Relaxed structures: P2/c MgWO4(010) on I-42d CuInS2(101)

3 cells of MgWO4(010) on 2 of CuInS2(101), with [10-1] along [11-1]; the film is strained by +2.4% and −3.0% in the plane and +0.6% along its normal. The learned potential PET-MAD placed the film on the substrate, for up to three pairs of terminations. DFT then relaxed up to 6 Å on each side of the interface, with the rest of the substrate held and the rest of the film rigid, and the same atoms of each slab alone.

The interface (20 Cu, 20 In, 24 Mg, 96 O, 40 S and 24 W atoms), relaxed in r2SCAN+rVV10:
224
Lattice="-2.7485 6.1944 0 -8.2456 -6.1944 0 0 0 60.48" pbc="T T F"
S -6.893 -0.528 6.724
S -1.396 -0.528 6.724
S -9.383 -2.906 7.925
S -3.886 -2.906 7.925
In -7.856 1.217 8.009
In -2.358 1.217 8.009
In -5.48 -1.175 8.589
In -2.731 5.019 8.589
S -9.729 0.827 9.507
S -4.232 0.827 9.507
Cu -8.348 -3.522 9.864
Cu -5.6 2.673 9.864
S -7.009 -1.733 10.509
S -4.26 4.461 10.509
Cu -8.227 0.115 11.111
Cu -2.73 0.115 11.111
S -6.885 1.922 11.62
S -1.388 1.922 11.62
In -5.497 -2.343 12.368
In -2.748 3.852 12.368
S -9.46 -0.489 12.984
S -3.963 -0.489 12.984
In -8.246 -4.83 13.6
In -5.497 1.364 13.6
S -6.871 -2.906 14.359
S -4.123 3.289 14.359
Cu -8.246 -1.123 14.831
Cu -2.748 -1.123 14.831
S -7.031 0.73 15.447
S -1.534 0.73 15.447
Cu -5.497 -3.61 16.063
Cu -2.748 2.584 16.063
S -9.62 -1.828 16.536
S -4.123 -1.828 16.536
In -8.246 -6.098 17.295
In -5.497 0.097 17.295
S -6.712 -4.244 17.91
S -3.963 1.95 17.91
In -8.246 -2.391 18.526
In -5.497 3.803 18.526
S -6.871 -0.467 19.285
S -1.374 -0.467 19.285
Cu -8.246 1.316 19.758
Cu -2.748 1.316 19.758
S -4.282 -3.025 20.374
S -1.534 3.17 20.374
Cu -5.497 -1.171 20.989
Cu -2.748 5.023 20.989
S -9.62 0.611 21.462
S -4.123 0.611 21.462
In -8.246 -3.659 22.221
In -5.497 2.536 22.221
S -6.712 -1.805 22.837
S -3.963 4.389 22.837
In -8.246 0.048 23.452
In -2.748 0.048 23.452
S -6.871 1.973 24.211
S -1.374 1.973 24.211
Cu -5.497 -2.439 24.684
Cu -2.748 3.755 24.684
S -9.78 -0.586 25.3
S -4.282 -0.586 25.3
Cu -8.264 -4.944 25.926
Cu -5.437 1.305 25.864
S -6.922 -3.128 26.351
S -4.068 3.047 26.438
In -2.705 -1.215 27.127
In -8.307 -1.256 27.181
S -6.813 0.67 27.584
S -1.208 0.662 27.819
In -5.513 -3.65 28.316
In -2.814 2.458 28.539
S -4.244 -1.633 29.034
Cu -5.328 0.306 29.146
Cu -7.846 -5.878 29.31
S -9.635 -1.792 29.26
Cu -8.194 -3.024 30.332
S -4.35 1.873 30.324
S -6.519 -4.45 30.369
Cu -5.969 3.299 30.466
O -4.09 -2.761 32.315
O -8.159 -3.386 32.444
O -8.722 -0.744 32.389
O -6.246 0.572 32.367
O -2.23 1.277 32.44
O -4.355 4.742 32.395
Mg -6.084 -3.201 32.748
Mg -4.249 0.992 32.721
Mg -2.407 5.102 32.845
W -2.858 -2.102 33.481
W -7.469 -0.081 33.462
W -1.071 2 33.544
O -8.268 -5.736 33.937
O -6.453 -1.645 33.906
O -3.872 -0.553 33.901
O -8.457 1.491 33.936
O -4.65 2.505 33.929
O -2.102 3.561 33.968
O -4.16 -2.65 35.115
O -6.198 0.444 35.14
O -8.015 -3.673 35.186
O -8.748 -0.597 35.159
O -2.332 1.479 35.185
O -4.371 4.596 35.153
W -5.185 -1.103 35.549
W -6.994 -5.231 35.578
W -3.357 3.035 35.578
Mg -8.385 -2.128 36.448
Mg -6.555 1.998 36.419
Mg -1.974 -0.068 36.455
O -8.171 -5.984 36.695
O -6.338 -1.855 36.686
O -4.015 -0.35 36.673
O -8.577 1.718 36.703
O -4.529 2.275 36.694
O -2.196 3.785 36.707
O -8.129 -3.46 38.092
O -4.062 -2.866 38.088
O -8.643 -0.801 38.088
O -6.297 0.669 38.092
O -2.23 1.264 38.088
O -4.464 4.799 38.092
Mg -6.095 -3.164 38.344
Mg -4.263 0.965 38.344
Mg -2.43 5.095 38.344
W -2.891 -2.131 39.226
W -7.472 -0.066 39.226
W -1.059 1.998 39.226
O -8.295 -5.761 39.634
O -6.462 -1.631 39.634
O -3.898 -0.567 39.635
O -8.479 1.498 39.635
O -4.63 2.499 39.634
O -2.065 3.562 39.635
O -8.021 -3.665 40.848
O -4.173 -2.663 40.848
O -8.754 -0.598 40.848
O -6.189 0.465 40.848
O -2.341 1.467 40.848
O -4.357 4.594 40.848
W -7.014 -5.229 41.257
W -5.181 -1.099 41.257
W -3.349 3.03 41.257
Mg -8.386 -2.132 42.139
Mg -1.973 -0.067 42.139
Mg -6.554 1.998 42.139
O -8.186 -5.964 42.393
O -6.354 -1.834 42.393
O -4.007 -0.362 42.391
O -8.588 1.703 42.391
O -4.521 2.295 42.393
O -2.175 3.768 42.391
O -8.129 -3.46 43.775
O -4.062 -2.866 43.772
O -8.643 -0.801 43.772
O -6.297 0.669 43.775
O -2.23 1.264 43.772
O -4.464 4.799 43.775
Mg -6.095 -3.164 44.027
Mg -4.263 0.965 44.027
Mg -2.43 5.095 44.027
W -2.891 -2.131 44.909
W -7.472 -0.066 44.909
W -1.059 1.998 44.909
O -8.295 -5.761 45.317
O -6.462 -1.631 45.317
O -3.898 -0.567 45.319
O -8.479 1.498 45.319
O -4.63 2.499 45.317
O -2.065 3.562 45.319
O -8.021 -3.665 46.532
O -4.173 -2.663 46.531
O -8.754 -0.598 46.531
O -6.189 0.465 46.532
O -2.341 1.467 46.531
O -4.357 4.594 46.532
W -7.014 -5.229 46.94
W -5.181 -1.099 46.94
W -3.349 3.03 46.94
Mg -8.386 -2.132 47.822
Mg -1.973 -0.067 47.822
Mg -6.554 1.998 47.822
O -8.186 -5.964 48.077
O -6.354 -1.834 48.077
O -4.007 -0.362 48.074
O -8.588 1.703 48.074
O -4.521 2.295 48.077
O -2.175 3.768 48.074
O -8.132 -3.447 49.454
O -4.06 -2.883 49.453
O -8.641 -0.818 49.453
O -6.3 0.682 49.454
O -2.228 1.247 49.453
O -4.468 4.812 49.454
Mg -6.096 -3.163 49.729
Mg -4.263 0.967 49.729
Mg -2.431 5.096 49.729
W -2.892 -2.128 50.573
W -7.473 -0.063 50.573
W -1.06 2.002 50.573
O -8.312 -5.75 51.017
O -6.479 -1.62 51.017
O -3.886 -0.579 51.013
O -8.467 1.486 51.013
O -4.647 2.509 51.017
O -2.054 3.551 51.013
O -7.999 -3.677 52.211
O -4.209 -2.651 52.212
O -8.79 -0.586 52.212
O -6.167 0.453 52.211
O -2.377 1.478 52.212
O -4.334 4.582 52.211
W -7.026 -5.235 52.707
W -5.193 -1.105 52.707
W -3.361 3.024 52.707
Mg -8.398 -2.133 53.278
Mg -1.985 -0.069 53.278
Mg -6.566 1.996 53.278
O -8.292 -5.865 53.786
O -6.459 -1.735 53.786
O -3.926 -0.463 53.778
O -8.507 1.602 53.778
O -4.627 2.394 53.786
O -2.094 3.667 53.778

The strained slab of P2/c MgWO4(010) alone (24 Mg, 96 O and 24 W atoms), relaxed in r2SCAN+rVV10:
144
Lattice="-2.7485 6.1944 0 -8.2456 -6.1944 0 0 0 34.56" pbc="T T F"
O -8.053 -3.558 6.576
O -4.158 -2.77 6.575
O -8.739 -0.705 6.575
O -6.22 0.572 6.576
O -2.325 1.36 6.575
O -4.388 4.701 6.576
Mg -6.105 -3.163 7.063
Mg -4.273 0.966 7.063
Mg -2.441 5.096 7.063
W -2.898 -2.132 7.656
W -7.479 -0.067 7.656
W -1.066 1.998 7.656
O -8.332 -5.753 8.144
O -6.5 -1.623 8.144
O -3.878 -0.574 8.143
O -8.459 1.491 8.143
O -4.667 2.506 8.144
O -2.045 3.555 8.143
O -8.021 -3.675 9.345
O -4.185 -2.654 9.345
O -8.766 -0.589 9.345
O -6.189 0.455 9.345
O -2.353 1.476 9.345
O -4.356 4.584 9.345
W -7.018 -5.228 9.777
W -5.186 -1.099 9.777
W -3.354 3.031 9.777
Mg -8.392 -2.132 10.632
Mg -1.979 -0.067 10.632
Mg -6.56 1.998 10.632
O -8.187 -5.98 10.899
O -6.354 -1.851 10.899
O -4.017 -0.348 10.899
O -8.598 1.717 10.899
O -4.522 2.279 10.899
O -2.185 3.782 10.899
O -8.134 -3.46 12.289
O -4.068 -2.866 12.285
O -8.649 -0.801 12.285
O -6.302 0.669 12.289
O -2.235 1.264 12.285
O -4.47 4.799 12.289
Mg -6.1 -3.164 12.541
Mg -4.268 0.965 12.541
Mg -2.436 5.095 12.541
W -2.896 -2.131 13.423
W -7.477 -0.066 13.423
W -1.064 1.998 13.423
O -8.3 -5.761 13.831
O -6.468 -1.631 13.831
O -3.903 -0.567 13.832
O -8.484 1.498 13.832
O -4.636 2.499 13.831
O -2.071 3.562 13.832
O -8.027 -3.665 15.045
O -4.179 -2.663 15.045
O -8.759 -0.598 15.045
O -6.194 0.465 15.045
O -2.346 1.467 15.045
O -4.362 4.594 15.045
W -7.019 -5.229 15.454
W -5.187 -1.099 15.454
W -3.355 3.03 15.454
Mg -8.392 -2.132 16.336
Mg -1.978 -0.067 16.336
Mg -6.559 1.998 16.336
O -8.191 -5.964 16.591
O -6.359 -1.834 16.591
O -4.013 -0.362 16.588
O -8.594 1.703 16.588
O -4.527 2.295 16.591
O -2.18 3.768 16.588
O -8.134 -3.46 17.972
O -4.068 -2.866 17.969
O -8.649 -0.801 17.969
O -6.302 0.669 17.972
O -2.235 1.264 17.969
O -4.47 4.799 17.972
Mg -6.1 -3.164 18.224
Mg -4.268 0.965 18.224
Mg -2.436 5.095 18.224
W -2.896 -2.131 19.106
W -7.477 -0.066 19.106
W -1.064 1.998 19.106
O -8.3 -5.761 19.514
O -6.468 -1.631 19.514
O -3.903 -0.567 19.516
O -8.484 1.498 19.516
O -4.636 2.499 19.514
O -2.071 3.562 19.516
O -8.027 -3.665 20.729
O -4.179 -2.663 20.728
O -8.759 -0.598 20.728
O -6.194 0.465 20.729
O -2.346 1.467 20.728
O -4.362 4.594 20.729
W -7.019 -5.229 21.137
W -5.187 -1.099 21.137
W -3.355 3.03 21.137
Mg -8.392 -2.132 22.019
Mg -1.978 -0.067 22.019
Mg -6.559 1.998 22.019
O -8.191 -5.964 22.274
O -6.359 -1.834 22.274
O -4.013 -0.362 22.271
O -8.594 1.703 22.271
O -4.527 2.295 22.274
O -2.18 3.768 22.271
O -4.066 -2.883 23.65
O -8.646 -0.818 23.65
O -2.233 1.247 23.65
O -8.138 -3.447 23.651
O -6.305 0.683 23.651
O -4.473 4.812 23.651
Mg -6.101 -3.163 23.926
Mg -4.269 0.967 23.926
Mg -2.437 5.096 23.926
W -2.898 -2.128 24.77
W -7.479 -0.063 24.77
W -1.066 2.002 24.77
O -8.317 -5.75 25.214
O -6.485 -1.62 25.214
O -3.892 -0.579 25.21
O -8.473 1.486 25.21
O -4.652 2.509 25.214
O -2.059 3.551 25.21
O -8.004 -3.677 26.408
O -4.214 -2.651 26.409
O -8.795 -0.586 26.409
O -6.172 0.453 26.408
O -2.382 1.478 26.409
O -4.34 4.582 26.408
W -7.031 -5.235 26.904
W -5.199 -1.105 26.904
W -3.366 3.024 26.904
Mg -8.404 -2.133 27.475
Mg -1.99 -0.069 27.475
Mg -6.571 1.996 27.475
O -8.297 -5.865 27.984
O -6.465 -1.735 27.984
O -3.931 -0.463 27.975
O -8.512 1.602 27.975
O -4.632 2.394 27.984
O -2.099 3.667 27.975

The interface (20 Cu, 20 In, 24 Mg, 96 O, 40 S and 24 W atoms), relaxed in r2SCAN+rVV10:
224
Lattice="-2.7485 6.1944 0 -8.2456 -6.1944 0 0 0 60.48" pbc="T T F"
S -6.781 -4.136 6.767
S -4.032 2.058 6.767
Cu -8.252 -5.532 7.404
Cu -5.503 0.663 7.404
Cu -7.936 -2.775 8.055
Cu -5.187 3.42 8.055
S -7.004 -0.626 8.234
S -1.507 -0.626 8.234
In -8.35 1.441 8.815
In -2.853 1.441 8.815
S -9.519 -2.957 9.599
S -4.022 -2.957 9.599
In -5.496 -1.04 10.183
In -2.747 5.154 10.183
S -9.6 0.859 10.922
S -4.103 0.859 10.922
Cu -8.233 -3.565 11.405
Cu -5.484 2.629 11.405
S -7.031 -1.709 12.017
S -4.282 4.486 12.017
Cu -8.246 0.145 12.633
Cu -2.748 0.145 12.633
S -6.871 1.927 13.106
S -1.374 1.927 13.106
In -5.497 -2.343 13.864
In -2.748 3.852 13.864
S -9.46 -0.489 14.48
S -3.963 -0.489 14.48
In -8.246 -4.83 15.096
In -5.497 1.364 15.096
S -6.871 -2.906 15.855
S -4.123 3.289 15.855
Cu -8.246 -1.123 16.328
Cu -2.748 -1.123 16.328
S -7.031 0.73 16.943
S -1.534 0.73 16.943
Cu -5.497 -3.61 17.559
Cu -2.748 2.584 17.559
S -9.62 -1.828 18.032
S -4.123 -1.828 18.032
In -8.246 -6.098 18.791
In -5.497 0.097 18.791
S -6.712 -4.244 19.407
S -3.963 1.95 19.407
In -8.246 -2.391 20.022
In -5.497 3.803 20.022
S -6.871 -0.467 20.781
S -1.374 -0.467 20.781
Cu -8.246 1.316 21.254
Cu -2.748 1.316 21.254
S -4.282 -3.025 21.87
S -1.534 3.17 21.87
Cu -5.497 -1.171 22.485
Cu -2.748 5.023 22.485
S -9.62 0.611 22.958
S -4.123 0.611 22.958
In -8.246 -3.659 23.717
In -5.497 2.536 23.717
S -6.712 -1.805 24.333
S -3.963 4.389 24.333
In -8.246 0.048 24.949
In -2.748 0.048 24.949
S -6.818 1.938 25.717
S -1.391 1.971 25.7
Cu -5.408 -2.45 26.111
Cu -2.756 3.769 26.211
S -9.787 -0.555 26.809
S -4.264 -0.588 26.82
Cu -8.346 -4.938 27.507
Cu -5.597 1.204 27.539
S -6.918 -3.112 27.668
S -4.1 2.969 27.915
In -7.998 -0.993 28.497
In -2.809 -1.335 28.723
In -2.12 2.569 29.26
S -1.125 0.365 29.384
S -6.879 0.934 29.426
In -5.893 -3.502 29.912
S -8.692 -2.347 30.458
S -4.421 -1.647 30.474
O -6.07 -3.634 32.147
O -4.775 3.43 32.333
O -8.572 -4.819 32.406
O -6.691 -0.658 32.366
O -4.204 0.713 32.358
O -2.428 4.889 32.413
Mg -8.668 -1.064 32.726
Mg -6.768 3.159 32.682
Mg -2.279 1.013 32.84
W -7.296 -4.17 33.43
W -5.448 0.02 33.424
W -3.617 4.132 33.467
O -8.225 -2.579 33.884
O -4.46 -1.552 33.895
O -1.892 -0.514 33.923
O -9.042 0.487 33.88
O -6.457 1.59 33.862
O -2.571 2.589 33.906
O -5.994 -3.597 35.043
O -8.538 -4.655 35.106
O -6.712 -0.494 35.11
O -4.159 0.535 35.118
O -4.889 3.608 35.129
O -2.311 4.655 35.145
W -9.553 -3.088 35.535
W -3.162 -1.026 35.536
W -7.718 1.052 35.51
Mg -6.351 -2.061 36.373
Mg -10.936 0.009 36.405
Mg -4.519 2.071 36.403
O -8.893 0.306 36.634
O -6.567 1.805 36.646
O -8.376 -2.336 36.651
O -4.331 -1.783 36.658
O -1.99 -0.277 36.661
O -2.466 2.349 36.661
O -8.442 -4.854 38.044
O -6.096 -3.384 38.048
O -6.61 -0.725 38.044
O -4.263 0.746 38.048
O -4.777 3.405 38.044
O -2.431 4.875 38.048
Mg -8.642 -1.023 38.299
Mg -2.229 1.042 38.299
Mg -6.81 3.106 38.299
W -7.271 -4.12 39.182
W -5.438 0.01 39.182
W -3.606 4.14 39.182
O -8.277 -2.556 39.591
O -4.429 -1.555 39.59
O -1.864 -0.491 39.591
O -9.01 0.51 39.59
O -6.445 1.574 39.591
O -2.596 2.575 39.59
O -8.553 -4.651 40.804
O -5.988 -3.589 40.804
O -6.721 -0.522 40.804
O -4.155 0.541 40.804
O -4.888 3.608 40.804
O -2.323 4.671 40.804
W -9.561 -3.088 41.213
W -3.148 -1.023 41.213
W -7.729 1.042 41.213
Mg -6.353 -2.056 42.095
Mg -10.934 0.009 42.095
Mg -4.52 2.074 42.095
O -8.387 -2.35 42.347
O -4.32 -1.758 42.349
O -1.974 -0.285 42.347
O -8.901 0.307 42.349
O -6.555 1.78 42.347
O -2.488 2.372 42.349
O -8.442 -4.854 43.727
O -6.096 -3.384 43.731
O -6.61 -0.725 43.727
O -4.263 0.746 43.731
O -4.777 3.405 43.727
O -2.431 4.875 43.731
Mg -8.642 -1.023 43.983
Mg -2.229 1.042 43.983
Mg -6.81 3.106 43.983
W -7.271 -4.12 44.865
W -5.438 0.01 44.865
W -3.606 4.14 44.865
O -8.277 -2.556 45.274
O -4.429 -1.555 45.273
O -1.864 -0.491 45.274
O -9.01 0.51 45.273
O -6.445 1.574 45.274
O -2.596 2.575 45.273
O -8.553 -4.651 46.487
O -5.988 -3.589 46.487
O -6.721 -0.522 46.487
O -4.155 0.541 46.487
O -4.888 3.608 46.487
O -2.323 4.671 46.487
W -9.561 -3.088 46.896
W -3.148 -1.023 46.896
W -7.729 1.042 46.896
Mg -6.353 -2.056 47.778
Mg -10.934 0.009 47.778
Mg -4.52 2.074 47.778
O -8.387 -2.35 48.03
O -4.32 -1.758 48.032
O -1.974 -0.285 48.03
O -8.901 0.307 48.032
O -6.555 1.78 48.03
O -2.488 2.372 48.032
O -8.44 -4.871 49.409
O -6.099 -3.371 49.41
O -6.607 -0.741 49.409
O -4.266 0.759 49.41
O -4.775 3.388 49.409
O -2.434 4.888 49.41
Mg -8.643 -1.022 49.684
Mg -2.23 1.043 49.684
Mg -6.811 3.108 49.684
W -7.272 -4.116 50.529
W -5.44 0.014 50.529
W -3.608 4.143 50.529
O -8.266 -2.567 50.969
O -4.446 -1.544 50.973
O -1.853 -0.502 50.969
O -9.027 0.521 50.973
O -6.434 1.562 50.969
O -2.614 2.586 50.973
O -8.589 -4.64 52.168
O -5.965 -3.6 52.166
O -6.756 -0.51 52.168
O -4.133 0.529 52.166
O -4.924 3.619 52.168
O -2.301 4.659 52.166
W -9.573 -3.094 52.663
W -3.16 -1.029 52.663
W -7.741 1.036 52.663
Mg -6.365 -2.057 53.234
Mg -10.946 0.008 53.234
Mg -4.532 2.072 53.234
O -8.306 -2.451 53.734
O -4.426 -1.659 53.742
O -1.892 -0.386 53.734
O -9.007 0.406 53.742
O -6.473 1.679 53.734
O -2.594 2.471 53.742
